Relaxed structures from a DFT study of the etch step *Sn + *OH + HCl(g) → *Sn-Cl + H2O(g) (HCl turning OH into H2O) on hydroxylated rutile SnO2(110), with 4.7 terminal OH and 4.7 bridging OH per nm²

They can include metastable forms and reference structures, such as a clean host or a free molecule. Learned potentials proposed many of the starting structures, and made any amorphous part.

A slab (ClH25O108Sn48), relaxed in r2SCAN+rVV10 with the first 90 atoms held:
182
Lattice="11.7086 0 0 4.0184 10.9974 0 0 0 30" pbc="T T F"
H 0.828 0.143 6.003
H 3.453 1.976 6.006
H 6.062 3.806 6
H 8.692 5.643 6.003
H 11.317 7.475 6.007
H 13.927 9.304 6.001
O 2.922 1.295 6.444
O 5.537 3.125 6.444
O 8.164 4.962 6.444
O 10.786 6.794 6.445
O 13.402 8.622 6.445
O 4.319 10.459 6.444
H 6.565 1.755 6.693
H 9.187 3.588 6.692
H 11.807 5.422 6.694
H 2.718 7.256 6.695
H 5.341 9.089 6.694
H 7.963 10.921 6.693
O 7.095 1.01 7.107
O 9.716 2.843 7.107
O 12.337 4.676 7.109
O 3.249 6.51 7.108
O 5.871 8.343 7.108
O 8.492 10.176 7.108
O 9.669 0.12 8.24
O 12.29 1.953 8.241
O 3.202 3.786 8.242
O 5.824 5.619 8.24
O 8.445 7.452 8.241
O 11.066 9.284 8.242
Sn 2.659 1.777 8.392
Sn 5.279 3.61 8.392
Sn 7.901 5.443 8.391
Sn 10.522 7.275 8.392
Sn 13.143 9.109 8.392
Sn 4.056 10.942 8.392
Sn 8.5 1.793 8.464
Sn 11.122 3.626 8.466
Sn 2.034 5.459 8.466
Sn 4.655 7.292 8.465
Sn 7.277 9.125 8.466
Sn 9.898 10.958 8.466
O 4.719 1.633 8.638
O 7.339 3.466 8.635
O 9.961 5.299 8.638
O 12.582 7.132 8.639
O 3.494 8.965 8.635
O 6.116 10.798 8.637
O 7.262 0.776 9.745
O 9.883 2.609 9.745
O 12.504 4.442 9.746
O 3.417 6.274 9.745
O 6.038 8.107 9.745
O 8.659 9.94 9.746
O 11.658 0.071 10.449
O 2.571 1.904 10.45
O 5.192 3.738 10.449
O 7.813 5.571 10.449
O 10.434 7.403 10.45
O 13.055 9.236 10.45
Sn 1.314 0.911 11.747
O 5.114 1.058 11.712
Sn 3.936 2.744 11.747
O 7.735 2.891 11.712
Sn 6.556 4.577 11.747
O 10.356 4.724 11.713
Sn 9.178 6.41 11.747
O 12.977 6.557 11.713
Sn 11.799 8.243 11.747
O 3.89 8.39 11.713
Sn 14.42 10.076 11.748
O 6.511 10.223 11.714
Sn 7.173 0.905 11.802
Sn 9.794 2.737 11.802
Sn 12.415 4.57 11.802
Sn 3.328 6.403 11.802
Sn 5.949 8.236 11.802
Sn 8.57 10.069 11.803
O 9.226 0.759 11.857
O 11.847 2.592 11.857
O 2.76 4.425 11.857
O 5.381 6.258 11.858
O 8.002 8.091 11.858
O 10.623 9.924 11.857
O 2.657 1.782 13.054
O 5.278 3.615 13.054
O 7.899 5.448 13.054
O 10.52 7.281 13.055
O 13.141 9.114 13.055
O 4.054 10.947 13.054
O 7.126 0.978 13.849
O 9.744 2.806 13.849
O 12.367 4.641 13.848
O 3.277 6.472 13.849
O 5.897 8.306 13.846
O 8.52 10.143 13.845
O 12.266 1.996 15.05
O 3.176 3.83 15.047
O 5.795 5.663 15.046
O 8.418 7.499 15.043
O 11.039 9.33 15.04
Sn 5.849 0.014 15.148
Sn 11.693 0.019 15.098
O 9.639 0.164 15.05
Sn 2.609 1.852 15.101
Sn 5.229 3.685 15.101
Sn 7.85 5.519 15.098
Sn 10.472 7.351 15.102
Sn 7.241 9.178 15.146
Sn 13.091 9.183 15.103
O 4.667 1.698 15.194
Sn 8.464 1.846 15.165
O 7.287 3.532 15.184
Sn 11.088 3.679 15.153
O 9.909 5.366 15.189
Sn 13.709 5.511 15.159
O 12.53 7.196 15.187
Sn 4.618 7.343 15.153
O 3.441 9.03 15.189
O 6.064 10.863 15.189
O 9.839 2.68 16.448
O 5.982 8.19 16.446
O 8.605 10.025 16.444
O 7.195 0.852 16.463
O 12.456 4.514 16.452
O 3.365 6.353 16.457
O 7.76 5.646 17.149
O 11.614 0.133 17.153
O 2.535 1.97 17.165
O 5.142 3.799 17.16
O 10.387 7.486 17.157
O 13.001 9.303 17.16
O 7.685 2.956 18.217
O 10.311 4.784 18.249
O 12.927 6.618 18.266
O 3.849 8.453 18.282
O 6.469 10.29 18.279
Sn 1.277 0.962 18.427
O 5.053 1.103 18.355
Sn 3.907 2.797 18.449
Sn 6.53 4.622 18.435
Sn 9.15 6.451 18.427
Sn 14.386 10.121 18.435
Sn 7.131 0.981 18.53
Sn 9.741 2.81 18.505
Sn 12.365 4.642 18.512
Sn 3.277 6.474 18.519
Sn 5.902 8.301 18.497
Sn 11.765 8.291 18.454
Sn 8.525 10.121 18.49
O 9.209 0.798 18.636
O 7.977 8.123 18.624
O 11.82 2.632 18.653
O 2.736 4.464 18.661
O 5.358 6.298 18.66
O 10.589 9.969 18.675
O 2.657 1.771 19.807
O 5.315 3.578 19.798
O 7.935 5.406 19.785
O 10.54 7.238 19.788
O 13.177 9.078 19.793
O 4.084 10.915 19.791
H 5.853 2.846 20.23
H 8.471 4.657 20.197
H 11.065 6.504 20.225
H 13.701 8.338 20.222
H 4.609 10.183 20.218
H 3.149 1.061 20.279
O 6.981 1.573 20.447
O 9.457 3.291 20.443
O 12.11 5.12 20.457
O 3.018 6.956 20.462
O 5.718 8.81 20.454
O 8.144 10.402 20.504
H 8.854 2.637 20.833
H 7.439 9.775 20.764
H 11.602 4.436 20.915
H 2.485 6.281 20.907
H 5.273 8.119 20.963
H 6.807 0.849 21.083
H 9.174 10.233 21.375
Cl 10.301 10.113 22.258

A slab (ClH25O108Sn48), relaxed in r2SCAN+rVV10 with the first 90 atoms held:
182
Lattice="11.7086 0 0 4.0184 10.9974 0 0 0 30" pbc="T T F"
H 0.828 0.143 6.003
H 3.453 1.976 6.006
H 6.062 3.806 6
H 8.692 5.643 6.003
H 11.317 7.475 6.007
H 13.927 9.304 6.001
O 2.922 1.295 6.444
O 5.537 3.125 6.444
O 8.164 4.962 6.444
O 10.786 6.794 6.445
O 13.402 8.622 6.445
O 4.319 10.459 6.444
H 6.565 1.755 6.693
H 9.187 3.588 6.692
H 11.807 5.422 6.694
H 2.718 7.256 6.695
H 5.341 9.089 6.694
H 7.963 10.921 6.693
O 7.095 1.01 7.107
O 9.716 2.843 7.107
O 12.337 4.676 7.109
O 3.249 6.51 7.108
O 5.871 8.343 7.108
O 8.492 10.176 7.108
O 9.669 0.12 8.24
O 12.29 1.953 8.241
O 3.202 3.786 8.242
O 5.824 5.619 8.24
O 8.445 7.452 8.241
O 11.066 9.284 8.242
Sn 2.659 1.777 8.392
Sn 5.279 3.61 8.392
Sn 7.901 5.443 8.391
Sn 10.522 7.275 8.392
Sn 13.143 9.109 8.392
Sn 4.056 10.942 8.392
Sn 8.5 1.793 8.464
Sn 11.122 3.626 8.466
Sn 2.034 5.459 8.466
Sn 4.655 7.292 8.465
Sn 7.277 9.125 8.466
Sn 9.898 10.958 8.466
O 4.719 1.633 8.638
O 7.339 3.466 8.635
O 9.961 5.299 8.638
O 12.582 7.132 8.639
O 3.494 8.965 8.635
O 6.116 10.798 8.637
O 7.262 0.776 9.745
O 9.883 2.609 9.745
O 12.504 4.442 9.746
O 3.417 6.274 9.745
O 6.038 8.107 9.745
O 8.659 9.94 9.746
O 11.658 0.071 10.449
O 2.571 1.904 10.45
O 5.192 3.738 10.449
O 7.813 5.571 10.449
O 10.434 7.403 10.45
O 13.055 9.236 10.45
Sn 1.314 0.911 11.747
O 5.114 1.058 11.712
Sn 3.936 2.744 11.747
O 7.735 2.891 11.712
Sn 6.556 4.577 11.747
O 10.356 4.724 11.713
Sn 9.178 6.41 11.747
O 12.977 6.557 11.713
Sn 11.799 8.243 11.747
O 3.89 8.39 11.713
Sn 14.42 10.076 11.748
O 6.511 10.223 11.714
Sn 7.173 0.905 11.802
Sn 9.794 2.737 11.802
Sn 12.415 4.57 11.802
Sn 3.328 6.403 11.802
Sn 5.949 8.236 11.802
Sn 8.57 10.069 11.803
O 9.226 0.759 11.857
O 11.847 2.592 11.857
O 2.76 4.425 11.857
O 5.381 6.258 11.858
O 8.002 8.091 11.858
O 10.623 9.924 11.857
O 2.657 1.782 13.054
O 5.278 3.615 13.054
O 7.899 5.448 13.054
O 10.52 7.281 13.055
O 13.141 9.114 13.055
O 4.054 10.947 13.054
O 7.123 0.979 13.848
O 9.744 2.808 13.85
O 12.365 4.641 13.849
O 3.277 6.474 13.848
O 5.897 8.309 13.848
O 8.518 10.143 13.847
O 9.64 0.166 15.042
O 12.264 1.997 15.047
O 3.175 3.83 15.047
O 5.797 5.665 15.042
O 8.417 7.497 15.041
O 11.038 9.33 15.042
Sn 11.693 0.019 15.098
Sn 2.607 1.853 15.099
Sn 5.229 3.687 15.099
Sn 7.85 5.519 15.101
Sn 10.47 7.352 15.101
Sn 13.09 9.185 15.1
Sn 5.845 0.014 15.151
O 4.666 1.7 15.192
Sn 8.467 1.847 15.16
O 7.288 3.533 15.189
Sn 11.087 3.679 15.156
O 9.909 5.365 15.191
Sn 13.707 5.512 15.157
O 12.529 7.198 15.189
Sn 4.62 7.344 15.154
O 3.441 9.03 15.19
Sn 7.241 9.177 15.153
O 6.062 10.864 15.193
O 8.608 10.016 16.449
O 7.208 0.849 16.452
O 9.834 2.684 16.459
O 12.453 4.512 16.453
O 3.369 6.347 16.452
O 5.986 8.182 16.452
O 11.598 0.147 17.153
O 2.521 1.976 17.161
O 5.144 3.817 17.154
O 7.763 5.648 17.157
O 10.377 7.481 17.157
O 12.999 9.316 17.156
O 12.926 6.623 18.235
O 5.058 1.122 18.265
O 7.68 2.953 18.253
O 10.309 4.787 18.273
O 3.839 8.455 18.265
O 6.458 10.287 18.256
Sn 1.274 0.957 18.422
Sn 3.907 2.798 18.428
Sn 6.526 4.629 18.439
Sn 9.144 6.459 18.443
Sn 11.764 8.292 18.435
Sn 14.382 10.124 18.439
Sn 7.122 0.979 18.509
Sn 9.743 2.811 18.521
Sn 12.364 4.65 18.51
Sn 3.275 6.477 18.51
Sn 5.897 8.309 18.509
Sn 8.519 10.139 18.502
O 9.198 0.802 18.662
O 11.829 2.638 18.676
O 2.735 4.461 18.658
O 5.353 6.302 18.665
O 7.975 8.136 18.662
O 10.592 9.968 18.667
O 2.696 1.723 19.81
O 5.304 3.576 19.792
O 7.929 5.408 19.795
O 10.55 7.245 19.794
O 13.17 9.071 19.793
O 4.085 10.913 19.788
H 3.247 0.949 20.183
H 5.835 2.831 20.207
H 8.459 4.654 20.207
H 11.08 6.504 20.219
H 13.703 8.321 20.203
H 4.614 10.173 20.212
O 12.167 5.201 20.443
O 8.225 10.646 20.446
O 6.862 1.468 20.455
O 9.443 3.3 20.453
O 2.991 6.953 20.452
O 5.653 8.807 20.456
H 6.351 0.784 20.91
H 8.924 2.613 20.896
H 2.413 6.288 20.859
H 5.151 8.125 20.923
H 7.685 9.972 20.886
H 11.87 4.478 21.015
H 1.782 2.3 21.297
Cl 1.029 2.54 22.334

A slab (ClH23O107Sn48), relaxed in r2SCAN+rVV10 with the first 90 atoms held:
179
Lattice="11.7086 0 0 4.0184 10.9974 0 0 0 30" pbc="T T F"
H 0.828 0.143 6.003
H 3.453 1.976 6.006
H 6.062 3.806 6
H 8.692 5.643 6.003
H 11.317 7.475 6.007
H 13.927 9.304 6.001
O 2.922 1.295 6.444
O 5.537 3.125 6.444
O 8.164 4.962 6.444
O 10.786 6.794 6.445
O 13.402 8.622 6.445
O 4.319 10.459 6.444
H 6.565 1.755 6.693
H 9.187 3.588 6.692
H 11.807 5.422 6.694
H 2.718 7.256 6.695
H 5.341 9.089 6.694
H 7.963 10.921 6.693
O 7.095 1.01 7.107
O 9.716 2.843 7.107
O 12.337 4.676 7.109
O 3.249 6.51 7.108
O 5.871 8.343 7.108
O 8.492 10.176 7.108
O 9.669 0.12 8.24
O 12.29 1.953 8.241
O 3.202 3.786 8.242
O 5.824 5.619 8.24
O 8.445 7.452 8.241
O 11.066 9.284 8.242
Sn 2.659 1.777 8.392
Sn 5.279 3.61 8.392
Sn 7.901 5.443 8.391
Sn 10.522 7.275 8.392
Sn 13.143 9.109 8.392
Sn 4.056 10.942 8.392
Sn 8.5 1.793 8.464
Sn 11.122 3.626 8.466
Sn 2.034 5.459 8.466
Sn 4.655 7.292 8.465
Sn 7.277 9.125 8.466
Sn 9.898 10.958 8.466
O 4.719 1.633 8.638
O 7.339 3.466 8.635
O 9.961 5.299 8.638
O 12.582 7.132 8.639
O 3.494 8.965 8.635
O 6.116 10.798 8.637
O 7.262 0.776 9.745
O 9.883 2.609 9.745
O 12.504 4.442 9.746
O 3.417 6.274 9.745
O 6.038 8.107 9.745
O 8.659 9.94 9.746
O 11.658 0.071 10.449
O 2.571 1.904 10.45
O 5.192 3.738 10.449
O 7.813 5.571 10.449
O 10.434 7.403 10.45
O 13.055 9.236 10.45
Sn 1.314 0.911 11.747
O 5.114 1.058 11.712
Sn 3.936 2.744 11.747
O 7.735 2.891 11.712
Sn 6.556 4.577 11.747
O 10.356 4.724 11.713
Sn 9.178 6.41 11.747
O 12.977 6.557 11.713
Sn 11.799 8.243 11.747
O 3.89 8.39 11.713
Sn 14.42 10.076 11.748
O 6.511 10.223 11.714
Sn 7.173 0.905 11.802
Sn 9.794 2.737 11.802
Sn 12.415 4.57 11.802
Sn 3.328 6.403 11.802
Sn 5.949 8.236 11.802
Sn 8.57 10.069 11.803
O 9.226 0.759 11.857
O 11.847 2.592 11.857
O 2.76 4.425 11.857
O 5.381 6.258 11.858
O 8.002 8.091 11.858
O 10.623 9.924 11.857
O 2.657 1.782 13.054
O 5.278 3.615 13.054
O 7.899 5.448 13.054
O 10.52 7.281 13.055
O 13.141 9.114 13.055
O 4.054 10.947 13.054
O 7.121 0.975 13.847
O 9.745 2.81 13.848
O 12.364 4.64 13.846
O 3.281 6.474 13.846
O 5.903 8.306 13.85
O 8.52 10.138 13.851
O 9.643 0.166 15.043
O 12.262 1.998 15.047
O 3.176 3.827 15.048
O 11.037 9.33 15.045
Sn 11.696 0.018 15.101
Sn 2.607 1.85 15.101
Sn 8.467 1.845 15.147
Sn 5.228 3.685 15.102
Sn 7.851 5.518 15.099
Sn 13.708 5.51 15.148
O 5.798 5.662 15.05
Sn 10.472 7.351 15.1
O 8.419 7.497 15.052
Sn 13.091 9.185 15.1
Sn 5.843 0.012 15.155
O 4.668 1.699 15.192
O 7.287 3.529 15.194
Sn 11.086 3.679 15.157
O 9.909 5.364 15.184
O 12.531 7.198 15.188
Sn 4.623 7.347 15.158
O 3.441 9.03 15.186
Sn 7.242 9.178 15.165
O 6.064 10.863 15.185
O 7.213 0.854 16.45
O 12.453 4.516 16.447
O 3.368 6.337 16.441
O 9.817 2.691 16.455
O 5.986 8.187 16.457
O 8.602 10.035 16.465
O 11.614 0.145 17.154
O 2.531 1.956 17.158
O 5.148 3.799 17.164
O 7.772 5.626 17.155
O 10.384 7.477 17.154
O 12.995 9.321 17.153
O 10.303 4.789 18.249
O 3.827 8.44 18.217
O 5.106 1.144 18.31
O 7.672 2.938 18.336
O 12.93 6.617 18.254
O 6.466 10.283 18.285
Sn 3.894 2.789 18.435
Sn 6.523 4.633 18.433
Sn 9.145 6.464 18.436
Sn 11.771 8.285 18.432
Sn 14.397 10.115 18.429
Sn 1.281 0.953 18.451
Sn 7.143 0.952 18.499
Sn 9.752 2.813 18.512
Sn 12.363 4.643 18.504
Sn 3.28 6.469 18.495
Sn 5.893 8.31 18.526
Sn 8.515 10.138 18.53
O 9.21 0.802 18.647
O 11.827 2.632 18.645
O 2.727 4.463 18.645
O 5.355 6.298 18.636
O 7.97 8.128 18.644
O 10.596 9.958 18.652
O 2.694 1.737 19.795
O 5.244 3.665 19.803
O 7.928 5.409 19.793
O 10.555 7.24 19.789
O 13.173 9.074 19.786
O 4.082 10.891 19.79
H 3.218 0.973 20.208
H 8.466 4.676 20.213
H 11.086 6.492 20.202
H 13.701 8.332 20.206
H 4.608 10.123 20.202
H 5.701 3.014 20.373
O 12.097 5.124 20.45
O 3.029 6.958 20.443
O 5.496 8.749 20.446
O 8.145 10.591 20.45
O 9.57 3.337 20.458
H 4.898 8.077 20.809
Cl 6.977 1.236 20.938
H 11.538 4.454 20.871
H 2.522 6.275 20.903
H 8.96 10.79 20.93
H 9.132 2.645 20.971

A slab (ClH23O107Sn48), relaxed in r2SCAN+rVV10 with the first 90 atoms held:
179
Lattice="11.7086 0 0 4.0184 10.9974 0 0 0 30" pbc="T T F"
H 0.83 0.14 6
H 3.45 1.98 6.01
H 6.06 3.81 6
H 8.69 5.64 6
H 11.32 7.47 6.01
H 13.93 9.3 6
O 2.92 1.3 6.44
O 5.54 3.12 6.44
O 8.16 4.96 6.44
O 10.79 6.79 6.44
O 13.4 8.62 6.44
O 4.32 10.46 6.44
H 6.56 1.75 6.69
H 9.19 3.59 6.69
H 11.81 5.42 6.69
H 2.72 7.26 6.7
H 5.34 9.09 6.69
H 7.96 10.92 6.69
O 7.1 1.01 7.11
O 9.72 2.84 7.11
O 12.34 4.68 7.11
O 3.25 6.51 7.11
O 5.87 8.34 7.11
O 8.49 10.18 7.11
O 9.67 0.12 8.24
O 12.29 1.95 8.24
O 3.2 3.79 8.24
O 5.82 5.62 8.24
O 8.45 7.45 8.24
O 11.07 9.28 8.24
Sn 2.66 1.78 8.39
Sn 5.28 3.61 8.39
Sn 7.9 5.44 8.39
Sn 10.52 7.28 8.39
Sn 13.14 9.11 8.39
Sn 4.06 10.94 8.39
Sn 8.5 1.79 8.46
Sn 11.12 3.63 8.47
Sn 2.03 5.46 8.47
Sn 4.66 7.29 8.46
Sn 7.28 9.13 8.47
Sn 9.9 10.96 8.47
O 4.72 1.63 8.64
O 7.34 3.47 8.63
O 9.96 5.3 8.64
O 12.58 7.13 8.64
O 3.49 8.96 8.64
O 6.12 10.8 8.64
O 7.26 0.78 9.75
O 9.88 2.61 9.75
O 12.5 4.44 9.75
O 3.42 6.27 9.75
O 6.04 8.11 9.75
O 8.66 9.94 9.75
O 11.66 0.07 10.45
O 2.57 1.9 10.45
O 5.19 3.74 10.45
O 7.81 5.57 10.45
O 10.43 7.4 10.45
O 13.06 9.24 10.45
O 5.11 1.06 11.71
O 7.73 2.89 11.71
O 10.36 4.72 11.71
O 12.98 6.56 11.71
O 3.89 8.39 11.71
O 6.51 10.22 11.71
Sn 1.31 0.91 11.75
Sn 7.17 0.9 11.8
Sn 3.94 2.74 11.75
Sn 9.79 2.74 11.8
Sn 6.56 4.58 11.75
Sn 12.42 4.57 11.8
Sn 3.33 6.4 11.8
Sn 9.18 6.41 11.75
Sn 5.95 8.24 11.8
Sn 11.8 8.24 11.75
Sn 8.57 10.07 11.8
Sn 14.42 10.08 11.75
O 9.23 0.76 11.86
O 11.85 2.59 11.86
O 2.76 4.42 11.86
O 5.38 6.26 11.86
O 8 8.09 11.86
O 10.62 9.92 11.86
O 2.66 1.78 13.05
O 5.28 3.61 13.05
O 7.9 5.45 13.05
O 10.52 7.28 13.05
O 13.14 9.11 13.05
O 4.05 10.95 13.05
O 7.121 0.974 13.848
O 9.741 2.809 13.847
O 12.365 4.642 13.845
O 3.277 6.472 13.844
O 5.902 8.309 13.846
O 8.522 10.141 13.849
O 9.639 0.164 15.04
O 12.263 1.998 15.045
O 3.178 3.829 15.044
O 5.796 5.659 15.043
O 8.419 7.498 15.047
O 11.039 9.329 15.042
Sn 11.693 0.02 15.096
Sn 2.608 1.851 15.095
Sn 5.229 3.682 15.1
Sn 7.849 5.519 15.096
Sn 4.621 7.344 15.146
Sn 10.472 7.35 15.097
Sn 13.092 9.182 15.097
Sn 5.846 0.012 15.158
O 4.668 1.698 15.191
Sn 8.464 1.844 15.152
O 7.287 3.531 15.19
Sn 11.085 3.679 15.151
O 9.907 5.365 15.18
Sn 13.709 5.51 15.151
O 12.53 7.197 15.184
O 3.442 9.03 15.183
Sn 7.243 9.181 15.158
O 6.062 10.864 15.178
O 12.452 4.516 16.445
O 3.368 6.347 16.446
O 5.987 8.174 16.441
O 7.204 0.859 16.46
O 9.82 2.69 16.45
O 8.602 10.036 16.462
O 11.605 0.144 17.148
O 2.537 1.964 17.151
O 5.148 3.794 17.166
O 7.767 5.631 17.152
O 10.387 7.475 17.15
O 13.002 9.311 17.152
O 10.304 4.788 18.241
O 6.45 10.279 18.224
O 7.673 2.94 18.317
O 12.93 6.618 18.257
O 3.84 8.447 18.255
Sn 1.283 0.956 18.428
O 5.093 1.133 18.352
Sn 3.893 2.791 18.443
Sn 6.525 4.63 18.433
Sn 9.147 6.46 18.43
Sn 11.768 8.287 18.433
Sn 14.393 10.118 18.427
Sn 7.14 0.953 18.522
Sn 9.751 2.812 18.506
Sn 12.362 4.643 18.502
Sn 3.28 6.471 18.504
Sn 5.899 8.307 18.494
Sn 8.513 10.14 18.528
O 9.213 0.802 18.638
O 11.827 2.632 18.636
O 2.727 4.465 18.647
O 5.358 6.302 18.645
O 7.974 8.126 18.642
O 10.591 9.957 18.638
O 2.686 1.73 19.788
O 5.247 3.663 19.804
O 7.932 5.408 19.79
O 10.552 7.237 19.786
O 13.174 9.075 19.785
O 4.082 10.907 19.786
H 3.207 0.961 20.198
H 8.474 4.673 20.204
H 11.083 6.49 20.201
H 13.701 8.333 20.205
H 4.612 10.164 20.203
H 5.706 3.006 20.369
O 9.566 3.339 20.45
O 12.093 5.119 20.448
O 5.646 8.795 20.444
O 3.026 6.955 20.451
O 8.122 10.574 20.451
H 7.526 9.9 20.815
Cl 7.009 1.273 20.928
H 9.09 2.658 20.946
H 11.535 4.447 20.868
H 2.505 6.275 20.9
H 5.131 8.112 20.898

A slab (ClH23O107Sn48), relaxed in r2SCAN+rVV10 with the first 90 atoms held:
179
Lattice="11.7086 0 0 4.0184 10.9974 0 0 0 30" pbc="T T F"
H 0.828 0.143 6.003
H 3.453 1.976 6.006
H 6.062 3.806 6
H 8.692 5.643 6.003
H 11.317 7.475 6.007
H 13.927 9.304 6.001
O 2.922 1.295 6.444
O 5.537 3.125 6.444
O 8.164 4.962 6.444
O 10.786 6.794 6.445
O 13.402 8.622 6.445
O 4.319 10.459 6.444
H 6.565 1.755 6.693
H 9.187 3.588 6.692
H 11.807 5.422 6.694
H 2.718 7.256 6.695
H 5.341 9.089 6.694
H 7.963 10.921 6.693
O 7.095 1.01 7.107
O 9.716 2.843 7.107
O 12.337 4.676 7.109
O 3.249 6.51 7.108
O 5.871 8.343 7.108
O 8.492 10.176 7.108
O 9.669 0.12 8.24
O 12.29 1.953 8.241
O 3.202 3.786 8.242
O 5.824 5.619 8.24
O 8.445 7.452 8.241
O 11.066 9.284 8.242
Sn 2.659 1.777 8.392
Sn 5.279 3.61 8.392
Sn 7.901 5.443 8.391
Sn 10.522 7.275 8.392
Sn 13.143 9.109 8.392
Sn 4.056 10.942 8.392
Sn 8.5 1.793 8.464
Sn 11.122 3.626 8.466
Sn 2.034 5.459 8.466
Sn 4.655 7.292 8.465
Sn 7.277 9.125 8.466
Sn 9.898 10.958 8.466
O 4.719 1.633 8.638
O 7.339 3.466 8.635
O 9.961 5.299 8.638
O 12.582 7.132 8.639
O 3.494 8.965 8.635
O 6.116 10.798 8.637
O 7.262 0.776 9.745
O 9.883 2.609 9.745
O 12.504 4.442 9.746
O 3.417 6.274 9.745
O 6.038 8.107 9.745
O 8.659 9.94 9.746
O 11.658 0.071 10.449
O 2.571 1.904 10.45
O 5.192 3.738 10.449
O 7.813 5.571 10.449
O 10.434 7.403 10.45
O 13.055 9.236 10.45
Sn 1.314 0.911 11.747
O 5.114 1.058 11.712
Sn 3.936 2.744 11.747
O 7.735 2.891 11.712
Sn 6.556 4.577 11.747
O 10.356 4.724 11.713
Sn 9.178 6.41 11.747
O 12.977 6.557 11.713
Sn 11.799 8.243 11.747
O 3.89 8.39 11.713
Sn 14.42 10.076 11.748
O 6.511 10.223 11.714
Sn 7.173 0.905 11.802
Sn 9.794 2.737 11.802
Sn 12.415 4.57 11.802
Sn 3.328 6.403 11.802
Sn 5.949 8.236 11.802
Sn 8.57 10.069 11.803
O 9.226 0.759 11.857
O 11.847 2.592 11.857
O 2.76 4.425 11.857
O 5.381 6.258 11.858
O 8.002 8.091 11.858
O 10.623 9.924 11.857
O 2.657 1.782 13.054
O 5.278 3.615 13.054
O 7.899 5.448 13.054
O 10.52 7.281 13.055
O 13.141 9.114 13.055
O 4.054 10.947 13.054
O 7.122 0.974 13.848
O 9.744 2.807 13.847
O 12.365 4.64 13.846
O 3.281 6.474 13.847
O 5.901 8.307 13.851
O 8.519 10.139 13.85
O 9.642 0.165 15.05
O 12.265 1.997 15.047
O 3.175 3.827 15.048
O 8.418 7.497 15.046
O 11.037 9.329 15.045
Sn 11.696 0.018 15.099
Sn 2.608 1.85 15.103
Sn 5.228 3.686 15.098
Sn 7.851 5.518 15.099
Sn 13.709 5.511 15.149
O 5.797 5.665 15.051
Sn 10.471 7.35 15.1
Sn 13.091 9.184 15.099
Sn 5.843 0.011 15.155
O 4.666 1.698 15.194
Sn 8.464 1.846 15.155
O 7.287 3.532 15.184
Sn 11.087 3.678 15.153
O 9.91 5.364 15.186
O 12.53 7.197 15.187
Sn 4.623 7.348 15.16
O 3.441 9.031 15.182
Sn 7.244 9.176 15.16
O 6.066 10.863 15.194
O 9.832 2.684 16.448
O 12.455 4.514 16.449
O 3.366 6.342 16.443
O 7.199 0.857 16.453
O 5.982 8.203 16.464
O 8.602 10.024 16.463
O 11.625 0.132 17.155
O 2.527 1.961 17.169
O 5.146 3.798 17.154
O 7.766 5.642 17.152
O 10.381 7.478 17.155
O 13.003 9.309 17.151
O 7.683 2.955 18.244
O 3.829 8.446 18.227
O 5.053 1.107 18.32
O 10.309 4.785 18.26
O 12.928 6.614 18.258
Sn 1.273 0.958 18.446
Sn 3.904 2.797 18.435
Sn 6.527 4.627 18.431
Sn 9.147 6.454 18.436
Sn 11.772 8.284 18.43
Sn 14.389 10.12 18.431
O 6.491 10.298 18.355
Sn 7.13 0.979 18.509
Sn 9.742 2.81 18.505
Sn 12.367 4.638 18.506
Sn 3.278 6.474 18.496
Sn 5.892 8.307 18.53
Sn 8.538 10.117 18.524
O 9.206 0.799 18.639
O 2.738 4.469 18.647
O 5.353 6.293 18.643
O 7.97 8.124 18.64
O 10.611 9.966 18.641
O 11.815 2.631 18.651
O 2.628 1.83 19.807
O 5.31 3.576 19.793
O 7.931 5.404 19.789
O 10.553 7.242 19.787
O 13.17 9.073 19.789
O 4.083 10.894 19.792
H 5.852 2.841 20.207
H 8.462 4.656 20.203
H 11.08 6.5 20.209
H 13.7 8.33 20.206
H 4.604 10.127 20.202
H 3.087 1.172 20.371
O 3.025 6.961 20.446
O 6.943 1.507 20.452
O 9.471 3.286 20.45
O 12.115 5.122 20.453
O 5.502 8.74 20.453
H 4.908 8.066 20.819
H 6.464 0.827 20.948
H 8.911 2.615 20.869
H 11.596 4.441 20.904
H 2.513 6.277 20.9
Cl 8.408 10.438 20.931
